Relaxed structures from a DFT study of an O vacancy near the interface of HfO2/SiO2 on Si(001)

They can include metastable forms and reference structures, such as a clean host or a free molecule. Learned potentials proposed many of the starting structures, and made any amorphous part.

A reaction's end (FH5Hf33O129Si122), relaxed in r2SCAN:
290
Lattice="10.8885 0 0 0 10.8885 0 1.0762 -0.3654 37.9438" pbc="T T T"
O 2.85 2.746 0.134
O 8.311 8.128 0.179
Si 9.462 9.277 0.238
Si 4.036 3.865 0.267
Si 1.591 1.745 0.404
Si 2.004 7.058 0.358
Si 4.099 9.402 0.395
Si 7.198 6.981 0.472
Si 7.513 1.807 0.551
Si 9.182 3.592 0.584
Si 0.24 8.159 1.523
Si 2.825 0.066 1.597
Si 5.676 2.793 1.635
Si 8.488 0.032 1.696
Si 3.033 5.477 1.703
Si 5.631 8.21 1.719
Si 0.1 2.781 1.836
Si 8.307 5.398 1.776
Si 4.268 1.394 2.959
Si 9.779 6.81 2.979
Si 1.525 9.547 2.98
Si 7.03 9.588 3.025
Si 6.925 4.121 3.141
Si 1.558 4.176 3.052
Si 4.341 6.824 3.111
Si 9.781 1.313 3.178
Si 5.625 0.043 4.366
Si 8.346 2.725 4.425
Si 2.924 2.756 4.359
Si 0.21 5.508 4.423
Si 2.908 8.208 4.369
Si 8.396 8.182 4.351
Si 0.254 -0.033 4.477
Si 5.645 5.488 4.517
Si 1.601 1.393 5.777
Si 6.974 1.383 5.764
Si 4.246 4.103 5.781
Si 9.728 4.112 5.762
Si 1.56 6.867 5.766
Si 7.052 6.858 5.798
Si 9.726 9.518 5.774
Si 4.277 9.564 5.75
Si 8.354 0.016 7.094
Si 0.207 2.751 7.123
Si 5.628 2.753 7.119
Si 2.903 5.492 7.114
Si 5.65 8.215 7.131
Si 11.083 8.183 7.145
Si 2.944 0.04 7.151
Si 8.39 5.469 7.156
Si 4.306 1.41 8.511
Si 9.705 1.378 8.461
Si 1.559 4.142 8.48
Si 6.988 4.101 8.486
Si 4.276 6.83 8.482
Si 9.741 6.835 8.529
Si 1.552 9.552 8.488
Si 7.018 9.577 8.495
Si 11.04 0.002 9.825
Si 8.332 2.716 9.839
Si 2.948 2.812 9.832
Si 5.633 5.466 9.846
Si 2.923 8.198 9.848
Si 5.687 0.064 9.861
Si 11.106 5.477 9.877
Si 8.355 8.204 9.866
Si 1.55 1.408 11.064
Si 9.683 4.103 11.154
Si 6.97 6.841 11.203
Si 1.574 6.85 11.249
Si 4.33 9.568 11.162
Si 7.013 1.388 11.307
Si 4.31 4.135 11.275
Si 9.685 9.562 11.267
Si 2.953 0.107 12.386
Si 11.05 2.694 12.416
Si 8.338 5.472 12.523
Si 2.981 5.549 12.632
Si 5.643 8.217 12.592
Si 11.068 8.2 12.602
Si 8.302 -0.035 12.716
Si 5.672 2.78 12.682
Si 1.514 4.082 13.707
Si 1.646 9.642 13.74
Si 4.268 1.33 13.917
Si 9.76 1.369 13.902
Si 9.652 6.825 13.931
Si 7.029 4.204 14.039
Si 4.29 6.964 14.077
Si 6.948 9.454 14.161
Si 2.615 2.543 15.039
Si 0.532 0.247 15.133
Si 10.914 5.227 15.066
Si 8.725 3.009 15.186
Si 3.232 8.802 15.24
Si 6.099 6.032 15.289
Si 5.063 10.422 15.251
Si 7.987 7.647 15.428
O 1.551 1.437 15.615
O 9.852 4.107 15.687
H 0.814 5.875 16.138
O 3.109 3.356 16.365
O 8.179 2.229 16.519
O 11.109 10.315 16.518
H 5.362 -0.021 16.642
O 2.384 8.687 16.677
O 5.428 5.709 16.782
O 8.618 7.843 16.967
Si 1.168 9.418 17.503
Si 2.662 3.415 17.919
O 6.617 3.703 17.931
Si 7.948 2.764 18.028
Si 5.412 4.735 18.046
O 10.064 5.904 18.016
O 1.162 4.043 18.084
O 11.036 8.326 18.127
Si 9.664 7.467 18.171
O 9.347 3.448 18.495
O 3.931 4.288 18.512
O 2.752 1.947 18.569
Si 10.584 4.51 18.673
O 1.852 10.329 18.655
O 7.457 1.611 19.006
O 5.954 5.642 19.358
H 5.651 6.667 19.369
F 5.319 7.929 19.447
Si 2.08 0.81 19.505
O 8.927 7.712 19.622
O 0.617 1.406 19.907
O 6.717 10.204 20.019
O 10.779 4.753 20.246
Si 7.58 0.646 20.29
O 9.181 0.351 20.409
O 2.948 0.564 20.837
Si 6.423 5.118 20.933
O 7.859 4.449 21.028
Si 10.44 1.094 21.06
Si 9.135 7.986 21.216
Hf 5.937 8.81 21.158
O 5.268 4.086 21.404
O 6.368 6.588 21.582
O 10.316 8.932 21.593
O 7.145 1.307 21.687
O 3.311 5.765 21.658
O 10.075 2.45 21.942
Hf 9.754 4.49 21.855
O 7.775 8.551 22.003
O 2.833 3.133 22.138
O 9.269 6.572 22.064
O 1.576 7.698 22.127
O 4.186 8.241 22.053
Si 3.88 4.34 22.189
O 11.066 0.278 22.313
Si 3.025 7.167 22.41
O 5.294 10.37 22.532
Hf 3.181 0.99 22.767
Hf 0.683 9.218 23.11
O 11.319 4.839 23.154
O 2.557 9.957 23.301
Hf 7.568 6.668 23.383
Hf 6.553 0.849 23.517
O 4.894 1.988 23.584
O 1.62 1.791 23.74
O 3.844 4.57 23.842
O 6.484 4.99 23.803
Hf 10.454 1.521 23.964
O 8.435 1.974 24.037
O 8.874 4.869 23.956
O 3.328 7.148 24.078
O 5.882 7.586 24.127
Hf 4.467 9.179 24.09
Hf 1.851 3.8 24.178
O 11.479 7.804 24.647
O 10.637 10.57 24.719
Hf 10.441 6.019 24.762
O 8.759 7.463 24.81
O 6.263 10.116 24.838
O 3.752 0.322 25.048
Hf 7.521 3.59 25.011
Hf 5.04 5.885 24.996
O 11.009 3.063 25.253
O 6.576 1.645 25.534
O 1.383 5.456 25.494
Hf 4.542 2.186 25.715
O 2.721 3.004 25.908
O 5.599 3.989 25.925
Hf 2.17 7.301 26.006
O 3.714 8.763 26.005
O 6.728 6.233 26.324
O 3.774 6.003 26.522
O 8.61 9.754 26.53
O 9.786 5.972 26.627
Hf 6.824 10.628 26.721
O 1.462 0.759 26.83
Hf 8.302 7.573 26.801
Hf 10.531 10.403 26.779
O 8.001 3.728 26.908
O 1.281 9.098 26.863
Hf 3.029 10.454 26.884
O 9.935 1.436 27.021
Hf 0.946 2.7 27.159
O 4.693 0.87 27.35
O 6.486 8.805 27.542
Hf 6.519 4.893 27.899
O 9.975 7.923 28.03
O 1.964 6.894 28.077
O 7.269 1.103 28.175
O 10.391 3.888 28.206
O 2.242 3.778 28.327
Hf 8.879 2.464 28.369
O 4.91 3.648 28.453
Hf 3.387 5.456 28.5
O 8.025 6.15 28.566
Hf 9.957 5.829 28.761
O 5.234 6.373 28.851
O 2.781 9.706 28.851
O 10.627 10.317 28.865
Hf 0.843 8.492 28.969
Hf 5.599 1.848 29.196
O 0.931 1.846 29.343
O 7.304 3.439 29.4
Hf 5.762 8.322 29.378
O 5.407 10.475 29.666
O 3.728 1.492 29.896
O 11.079 6.917 30.113
Hf 2.359 2.953 30.203
O 9.281 1.857 30.269
O 2.912 5.095 30.387
O 7.381 8.208 30.355
Hf 3.596 10.348 30.512
Hf 10.901 0.471 30.577
O 9.54 4.647 30.74
O 4.4 8.456 30.88
O 0.935 9.346 30.876
O 5.853 2.48 31.234
Hf 7.929 3.223 31.387
O 1.945 0.844 31.603
O 1.055 3.672 31.655
Si 7.713 8.391 31.925
Si 10.578 4.489 31.959
O 3.503 3.362 32.073
O 7.072 4.907 32.067
Hf 11.168 7.852 32.127
O 9.174 7.826 32.184
O 9.885 0.072 32.272
O 2.395 7.195 32.254
O 7.465 9.934 32.317
Si 4.834 2.579 32.508
Hf 2.516 5.167 32.46
O 7.814 1.69 32.627
O 11.235 5.8 32.623
O 6.503 7.571 32.738
O 3.207 9.822 32.696
Si 8.413 0.229 32.92
O 4.26 1.099 32.889
O 4.724 5.928 32.94
Hf 4.057 7.939 32.945
Si 2.746 0.46 32.991
O 9.758 3.58 33.063
Si 6.375 5.921 33.08
O 5.443 3.3 33.84
O 11.194 8.71 33.916
O 1.922 0.767 34.312
O 2.436 5.191 34.424
O 8.265 0.056 34.546
O 7.185 5.825 34.495
Si 9.977 3.431 34.722
O 3.416 7.611 34.808
O 11.503 2.876 35.063
O 9.255 7.46 35.23
O 3.484 2.53 35.324
O 8.782 2.506 35.255
O 9.634 4.906 35.277
Si 10.752 8.134 35.347
Si 1.952 1.949 35.433
Si 5.11 2.788 35.367
Si 2.44 6.451 35.433
O 6.194 1.56 35.521
Si 8.482 6.054 35.459
Si 7.808 1.234 35.552
O 11.821 6.981 35.726
O 5.436 3.803 36.605
O 10.8 9.225 36.585
O 1.856 1.268 36.902
O 2.867 5.89 36.902
O 7.857 5.997 36.961
O 8.152 0.778 37.056
H 5.821 9.61 37.128
H 10.749 3.65 37.201
O 4.091 7.903 37.867

A reaction's end (FH5Hf33O129Si122), relaxed in r2SCAN:
290
Lattice="10.8885 0 0 0 10.8885 0 1.0762 -0.3654 37.9438" pbc="T T T"
O 2.832 2.726 0.128
O 8.29 8.113 0.179
Si 9.441 9.261 0.246
Si 4.015 3.847 0.273
Si 1.571 1.728 0.401
Si 1.979 7.037 0.359
Si 4.074 9.382 0.399
Si 7.178 6.965 0.476
Si 7.49 1.791 0.55
Si 9.156 3.573 0.587
Si 0.214 8.135 1.526
Si 2.798 0.044 1.597
Si 5.65 2.768 1.636
Si 8.46 0.012 1.697
Si 3.004 5.454 1.704
Si 5.604 8.187 1.72
Si 0.075 2.757 1.835
Si 8.28 5.378 1.78
Si 4.24 1.37 2.959
Si 9.751 6.787 2.983
Si 1.498 9.523 2.981
Si 7.003 9.566 3.025
Si 6.896 4.095 3.141
Si 1.53 4.152 3.053
Si 4.313 6.799 3.111
Si 9.754 1.289 3.177
Si 5.594 0.017 4.365
Si 2.893 2.73 4.359
Si 8.315 2.697 4.424
Si 0.179 5.48 4.424
Si 2.878 8.18 4.369
Si 8.365 8.159 4.353
Si 5.61 5.457 4.516
Si 0.222 10.827 4.477
Si 4.247 9.535 5.746
Si 1.568 1.365 5.773
Si 6.943 1.354 5.764
Si 4.212 4.074 5.785
Si 9.695 4.083 5.76
Si 1.529 6.838 5.766
Si 7.016 6.828 5.789
Si 9.695 9.491 5.779
Si 2.91 0.008 7.143
Si 8.318 -0.013 7.099
Si 5.596 2.721 7.119
Si 11.06 2.718 7.119
Si 8.353 5.443 7.146
Si 2.865 5.46 7.12
Si 5.613 8.177 7.125
Si 11.051 8.15 7.148
Si 4.273 1.37 8.505
Si 9.669 1.354 8.463
Si 1.515 4.107 8.482
Si 6.953 4.08 8.478
Si 4.234 6.803 8.485
Si 9.703 6.798 8.525
Si 1.523 9.523 8.484
Si 6.985 9.527 8.486
Si 5.646 0.003 9.843
Si 11.005 -0.032 9.816
Si 8.301 2.709 9.835
Si 2.907 2.77 9.82
Si 5.596 5.439 9.842
Si 11.051 5.434 9.882
Si 2.879 8.167 9.856
Si 8.325 8.162 9.869
Si 1.509 1.37 11.059
Si 6.983 1.341 11.246
Si 9.634 4.079 11.196
Si 1.503 6.823 11.242
Si 6.941 6.797 11.209
Si 4.294 9.525 11.177
Si 4.263 4.1 11.251
Si 9.666 9.52 11.262
Si 2.894 0.059 12.387
Si 11.021 2.652 12.428
Si 5.609 2.684 12.605
Si 2.909 5.509 12.593
Si 8.284 5.454 12.584
Si 11.001 8.147 12.642
Si 5.64 8.182 12.602
Si 8.296 -0.032 12.664
Si 1.452 4.068 13.714
Si 1.622 9.577 13.761
Si 4.195 1.313 13.894
Si 9.77 1.295 13.923
Si 6.978 4.013 13.975
Si 9.542 6.849 14.036
Si 4.218 6.917 14.016
Si 6.94 9.521 14.103
Si 2.573 2.542 15.047
Si 10.842 5.218 15.065
Si 0.549 0.177 15.19
Si 8.712 2.924 15.189
Si 5.806 5.664 15.174
H 7.126 6.493 15.18
Si 3.27 8.773 15.221
Si 5.047 10.433 15.203
O 1.529 1.416 15.624
O 9.784 4.081 15.673
Si 8.019 8.002 15.669
H 0.78 5.818 16.137
O 3.089 3.346 16.367
O 8.203 2.147 16.534
H 5.339 -0.019 16.597
F 6.691 8.066 16.645
O 11.217 10.254 16.603
O 5.314 5.532 16.718
O 2.508 8.657 16.698
O 9.083 8.07 16.934
Si 1.326 9.384 17.566
Si 2.661 3.42 17.928
O 6.55 3.588 17.866
Si 7.913 2.725 18.019
O 10.106 5.916 18.033
O 1.135 3.999 18.072
Si 5.412 4.708 18.1
Si 9.877 7.509 18.23
O 11.304 8.27 18.307
O 9.292 3.467 18.492
O 2.771 1.953 18.58
O 3.904 4.283 18.552
Si 10.568 4.489 18.663
O 2.033 10.316 18.684
O 7.473 1.547 19.008
O 6.019 5.598 19.303
Si 2.144 0.811 19.523
O 9.057 7.744 19.642
O 0.642 1.333 19.893
O 6.734 10.089 19.991
O 10.786 4.715 20.238
Si 7.597 0.562 20.269
O 9.202 0.289 20.413
Si 6.431 5.197 20.82
O 3.004 0.613 20.871
Si 10.459 1.06 21.049
O 7.873 4.536 21.092
Si 9.235 8 21.237
Hf 6.042 8.813 21.305
O 5.316 4.166 21.431
O 6.419 6.668 21.525
O 10.391 8.975 21.607
O 7.157 1.208 21.673
O 3.29 5.77 21.662
Hf 9.76 4.475 21.84
O 10.075 2.428 21.911
O 4.191 8.242 21.884
O 9.364 6.589 22.089
O 1.589 7.715 22.142
O 7.891 8.575 22.061
O 2.883 3.157 22.17
Si 3.923 4.378 22.193
O 11.115 0.3 22.324
Si 3.051 7.199 22.367
O 5.443 10.282 22.577
Hf 3.186 1.05 22.791
Hf 0.736 9.248 23.125
O 11.33 4.831 23.154
Hf 7.617 6.647 23.341
O 2.63 9.969 23.284
Hf 6.619 0.855 23.548
O 4.942 1.966 23.583
O 1.631 1.829 23.745
O 6.505 5.016 23.822
O 3.875 4.611 23.851
Hf 10.474 1.552 23.952
O 8.448 1.995 24.02
O 8.895 4.875 23.959
O 3.38 7.218 24.044
O 5.915 7.623 24.051
Hf 4.477 9.202 24.123
Hf 1.882 3.842 24.181
Hf 10.462 6.045 24.74
O 11.5 7.838 24.657
O 10.665 10.611 24.724
O 8.764 7.465 24.794
O 6.251 10.154 24.899
Hf 7.538 3.616 25.017
Hf 5.072 5.932 24.986
O 3.748 0.35 25.06
O 11.029 3.083 25.258
O 1.41 5.49 25.476
O 6.613 1.679 25.554
Hf 4.573 2.208 25.724
O 2.75 3.022 25.905
O 5.62 4.02 25.932
Hf 2.189 7.328 26.01
O 3.745 8.784 26.027
O 6.729 6.279 26.326
O 3.791 6.033 26.509
O 8.631 9.777 26.525
O 9.817 6.001 26.613
Hf 6.848 -0.239 26.763
O 1.481 0.784 26.843
Hf 8.324 7.593 26.788
Hf 10.55 10.431 26.783
O 8.023 3.765 26.912
O 1.306 9.128 26.866
Hf 3.047 10.483 26.902
O 9.948 1.461 27.032
Hf 0.961 2.722 27.156
O 4.716 0.898 27.355
O 6.52 8.823 27.56
Hf 6.532 4.921 27.892
O 9.996 7.949 28.024
O 1.974 6.914 28.07
O 7.289 1.137 28.198
O 10.413 3.918 28.205
O 2.259 3.796 28.319
Hf 8.899 2.5 28.379
O 4.924 3.674 28.45
Hf 3.401 5.474 28.491
O 8.045 6.176 28.55
Hf 9.976 5.857 28.752
O 5.244 6.393 28.849
O 2.792 9.729 28.865
O 10.641 10.34 28.866
Hf 0.856 8.517 28.974
Hf 5.615 1.885 29.203
O 0.939 1.87 29.342
O 7.315 3.471 29.403
Hf 5.776 8.334 29.386
O 5.426 10.493 29.662
O 3.742 1.515 29.894
O 11.092 6.939 30.112
Hf 2.367 2.974 30.198
O 9.296 1.887 30.275
O 2.921 5.117 30.377
O 7.389 8.202 30.364
Hf 3.622 10.372 30.52
Hf 10.912 0.493 30.58
O 9.546 4.673 30.735
O 4.416 8.478 30.889
O 0.931 9.366 30.882
O 5.859 2.508 31.237
Hf 7.938 3.248 31.393
O 1.953 0.863 31.597
O 1.061 3.695 31.648
Si 7.717 8.402 31.933
Si 10.583 4.51 31.954
O 3.506 3.382 32.067
O 7.074 4.93 32.066
Hf 11.17 7.872 32.133
O 9.178 7.839 32.194
O 9.888 0.09 32.269
O 2.399 7.218 32.253
O 7.469 9.95 32.303
Si 4.836 2.601 32.508
Hf 2.52 5.189 32.453
O 7.815 1.706 32.619
O 11.241 5.819 32.62
O 3.213 9.84 32.697
O 6.505 7.59 32.751
Si 8.414 0.245 32.912
O 4.263 1.117 32.878
O 4.724 5.946 32.934
Si 2.748 0.478 32.987
Hf 4.058 7.956 32.955
O 9.758 3.597 33.055
Si 6.374 5.937 33.082
O 5.438 3.318 33.844
O 11.189 8.723 33.925
O 1.917 0.778 34.303
O 2.436 5.197 34.414
O 8.261 0.064 34.536
O 7.178 5.83 34.498
Si 9.973 3.439 34.717
O 3.412 7.614 34.812
O 11.497 2.883 35.058
O 8.775 2.512 35.243
O 9.247 7.463 35.231
O 3.476 2.534 35.319
O 9.629 4.912 35.273
Si 1.943 1.955 35.43
Si 5.103 2.793 35.368
Si 2.434 6.451 35.432
Si 10.743 8.136 35.352
Si 7.801 1.24 35.544
O 6.188 1.565 35.509
Si 8.474 6.056 35.462
O 11.814 6.98 35.717
O 5.423 3.797 36.615
O 10.788 9.217 36.596
O 1.841 1.263 36.893
O 2.849 5.877 36.897
O 8.143 0.778 37.045
O 7.846 5.987 36.959
H 5.796 9.589 37.132
H 10.719 3.629 37.201
O 4.064 7.883 37.87

A reaction's end (FH5Hf33O129Si122), relaxed in r2SCAN:
290
Lattice="10.8885 0 0 0 10.8885 0 1.0762 -0.3654 37.9438" pbc="T T T"
O 2.854 2.741 0.125
O 8.316 8.124 0.177
Si 9.463 9.277 0.245
Si 4.036 3.864 0.27
Si 1.593 1.743 0.404
Si 2.005 7.056 0.362
Si 4.101 9.397 0.399
Si 7.201 6.98 0.478
Si 7.513 1.807 0.554
Si 9.183 3.588 0.586
Si 0.242 8.156 1.528
Si 2.827 0.062 1.597
Si 5.676 2.79 1.638
Si 8.487 0.029 1.699
Si 3.033 5.473 1.706
Si 5.632 8.206 1.723
Si 0.102 2.777 1.837
Si 8.309 5.395 1.778
Si 4.27 1.389 2.961
Si 9.782 6.805 2.983
Si 1.528 9.543 2.983
Si 7.032 9.584 3.03
Si 6.928 4.116 3.143
Si 1.561 4.17 3.055
Si 4.344 6.818 3.114
Si 9.784 1.308 3.179
Si 5.627 0.038 4.369
Si 2.926 2.75 4.362
Si 8.348 2.719 4.426
Si 0.213 5.501 4.426
Si 2.911 8.202 4.372
Si 8.399 8.176 4.355
Si 0.256 -0.038 4.48
Si 5.647 5.481 4.52
Si 1.604 1.386 5.779
Si 6.977 1.377 5.766
Si 4.25 4.096 5.784
Si 9.733 4.103 5.764
Si 1.564 6.86 5.768
Si 7.054 6.851 5.801
Si 9.73 9.511 5.778
Si 4.28 9.557 5.753
Si 8.357 0.009 7.097
Si 0.211 2.741 7.127
Si 5.631 2.744 7.123
Si 2.908 5.485 7.117
Si 5.653 8.207 7.134
Si 11.087 8.175 7.148
Si 2.946 0.032 7.154
Si 8.394 5.461 7.156
Si 4.309 1.4 8.516
Si 9.709 1.367 8.466
Si 1.565 4.133 8.481
Si 6.995 4.092 8.486
Si 4.278 6.823 8.486
Si 9.744 6.825 8.53
Si 1.557 9.543 8.492
Si 7.02 9.571 8.496
Si 11.045 -0.01 9.831
Si 8.336 2.707 9.842
Si 2.952 2.804 9.836
Si 5.641 5.459 9.844
Si 5.688 0.052 9.867
Si 11.111 5.466 9.876
Si 2.926 8.192 9.856
Si 8.359 8.197 9.864
Si 1.554 1.397 11.069
Si 9.693 4.09 11.154
Si 6.975 6.836 11.2
Si 4.335 9.557 11.176
Si 7.016 1.378 11.308
Si 4.322 4.125 11.272
Si 1.574 6.839 11.252
Si 9.689 9.546 11.272
Si 2.958 0.102 12.396
Si 11.05 2.677 12.424
Si 8.347 5.466 12.509
Si 2.997 5.543 12.621
Si 5.648 8.198 12.604
Si 11.063 8.178 12.615
Si 8.305 -0.046 12.714
Si 5.685 2.776 12.686
Si 1.539 4.069 13.684
Si 1.643 9.63 13.74
Si 4.271 1.334 13.928
Si 9.751 1.354 13.914
Si 7.043 4.216 14.024
Si 9.639 6.803 13.951
Si 4.291 6.944 14.089
Si 6.953 9.45 14.162
Si 10.945 5.199 15.044
Si 0.529 0.229 15.138
Si 2.61 2.537 15.055
Si 8.728 3.016 15.185
Si 3.24 8.791 15.223
Si 5.065 10.416 15.243
Si 6.07 5.989 15.326
Si 7.957 7.643 15.441
O 1.55 1.418 15.613
O 9.948 4.025 15.671
H 0.825 5.852 16.133
O 3.059 3.359 16.386
O 8.134 2.266 16.509
O 11.124 10.288 16.53
H 5.358 -0.042 16.641
O 5.354 5.547 16.749
O 2.415 8.673 16.68
F 7.93 5.173 16.938
O 8.649 7.878 16.972
H 8.797 5.436 17.303
Si 1.198 9.396 17.499
Si 2.623 3.425 17.94
Si 7.834 2.721 18.029
O 6.369 3.431 18.049
O 9.987 5.876 18.011
O 1.085 3.997 18.089
Si 5.369 4.698 18.118
O 11.086 8.277 18.132
Si 9.674 7.5 18.182
O 9.234 3.444 18.546
O 2.708 1.946 18.578
O 3.833 4.328 18.56
Si 10.526 4.447 18.695
O 1.871 10.3 18.666
O 7.531 1.431 18.933
O 5.993 5.596 19.317
Si 2.055 0.797 19.501
O 8.97 7.723 19.648
O 0.567 1.347 19.889
O 6.699 10.044 19.986
Si 7.564 0.522 20.249
O 10.746 4.759 20.247
O 9.157 0.236 20.474
O 2.92 0.579 20.846
Si 6.403 5.181 20.826
Si 10.411 1.044 21.062
O 7.845 4.518 21.101
Si 9.197 7.987 21.242
Hf 6.012 8.785 21.318
O 5.291 4.149 21.439
O 6.399 6.651 21.539
O 7.084 1.206 21.627
O 10.377 8.945 21.58
O 3.26 5.75 21.667
O 10.042 2.418 21.917
Hf 9.724 4.462 21.857
O 4.158 8.221 21.88
O 9.328 6.578 22.092
O 1.56 7.691 22.148
O 7.867 8.571 22.078
O 2.853 3.138 22.157
Si 3.894 4.357 22.193
O 11.086 0.284 22.328
Si 3.023 7.178 22.372
O 5.403 10.268 22.568
Hf 3.143 1.03 22.762
Hf 0.705 9.229 23.119
O 11.304 4.819 23.156
O 2.597 9.952 23.277
Hf 7.589 6.635 23.354
Hf 6.586 0.848 23.517
O 4.9 1.943 23.565
O 1.605 1.812 23.741
O 6.479 5.001 23.827
O 3.848 4.587 23.852
Hf 10.448 1.534 23.963
O 8.419 1.975 24.004
O 8.871 4.862 23.959
O 3.355 7.201 24.047
O 5.886 7.613 24.053
Hf 4.446 9.195 24.128
Hf 1.853 3.825 24.181
Hf 10.44 6.033 24.744
O 11.476 7.825 24.658
O 10.643 10.592 24.727
O 8.744 7.454 24.799
O 6.229 10.149 24.882
Hf 7.508 3.598 25.017
Hf 5.044 5.916 24.989
O 3.722 0.326 25.057
O 11.005 3.067 25.259
O 6.582 1.671 25.531
O 1.387 5.476 25.477
Hf 4.542 2.191 25.705
O 2.722 3.008 25.905
O 5.591 4.003 25.935
Hf 2.166 7.315 26.014
O 3.722 8.77 26.03
O 6.707 6.268 26.324
O 3.767 6.02 26.511
O 8.608 9.769 26.52
O 9.797 5.992 26.616
Hf 6.826 -0.244 26.748
O 1.459 0.772 26.845
Hf 8.303 7.586 26.791
Hf 10.528 10.417 26.788
O 8.001 3.755 26.907
O 1.286 9.117 26.867
Hf 3.025 10.472 26.904
O 9.926 1.449 27.029
Hf 0.944 2.712 27.163
O 4.693 0.897 27.346
O 6.497 8.82 27.553
Hf 6.514 4.915 27.896
O 9.977 7.945 28.021
O 1.954 6.905 28.072
O 7.266 1.134 28.183
O 10.392 3.909 28.203
O 2.242 3.792 28.321
Hf 8.88 2.49 28.377
O 4.906 3.679 28.466
Hf 3.387 5.469 28.498
O 8.027 6.172 28.551
Hf 9.959 5.85 28.755
O 5.23 6.394 28.848
O 2.776 9.721 28.866
O 10.624 10.333 28.87
Hf 0.839 8.51 28.976
Hf 5.597 1.88 29.2
O 0.926 1.865 29.343
O 7.303 3.467 29.401
Hf 5.765 8.335 29.386
O 5.41 10.492 29.658
O 3.727 1.51 29.892
O 11.074 6.935 30.111
Hf 2.355 2.971 30.202
O 9.279 1.878 30.271
O 2.903 5.114 30.381
O 7.381 8.211 30.362
Hf 3.606 10.367 30.52
Hf 10.9 0.488 30.583
O 9.539 4.666 30.736
O 4.405 8.476 30.887
O 0.922 9.362 30.883
O 5.851 2.501 31.234
Hf 7.928 3.244 31.393
O 1.943 0.86 31.6
O 1.053 3.688 31.654
Si 7.711 8.404 31.933
Si 10.576 4.505 31.957
O 3.502 3.381 32.067
O 7.069 4.927 32.068
Hf 11.164 7.868 32.137
O 9.171 7.84 32.192
O 9.881 0.091 32.273
O 2.394 7.213 32.254
O 7.462 9.951 32.311
Si 4.831 2.598 32.508
Hf 2.514 5.185 32.461
O 7.807 1.706 32.623
O 11.235 5.816 32.62
O 6.5 7.589 32.748
O 3.204 9.838 32.695
Si 8.408 0.246 32.919
O 4.257 1.114 32.877
O 4.721 5.944 32.939
Si 2.741 0.476 32.99
Hf 4.053 7.954 32.955
O 9.752 3.596 33.058
Si 6.371 5.937 33.085
O 5.44 3.314 33.84
O 11.191 8.724 33.923
O 1.918 0.781 34.309
O 2.433 5.203 34.421
O 8.259 0.068 34.543
O 7.181 5.835 34.498
Si 9.974 3.443 34.721
O 3.41 7.621 34.811
O 11.5 2.887 35.057
O 8.778 2.516 35.248
O 9.251 7.47 35.23
O 3.48 2.542 35.318
O 9.632 4.918 35.273
Si 1.948 1.961 35.434
Si 5.107 2.799 35.369
Si 2.435 6.459 35.438
Si 10.747 8.144 35.354
O 6.191 1.57 35.516
Si 8.479 6.064 35.464
Si 7.804 1.245 35.553
O 11.816 6.986 35.722
O 5.435 3.81 36.608
O 10.8 9.231 36.592
O 1.855 1.276 36.899
O 2.861 5.893 36.902
O 7.856 6.001 36.963
O 8.152 0.787 37.053
H 5.825 9.603 37.13
H 10.744 3.644 37.2
O 4.094 7.897 37.867
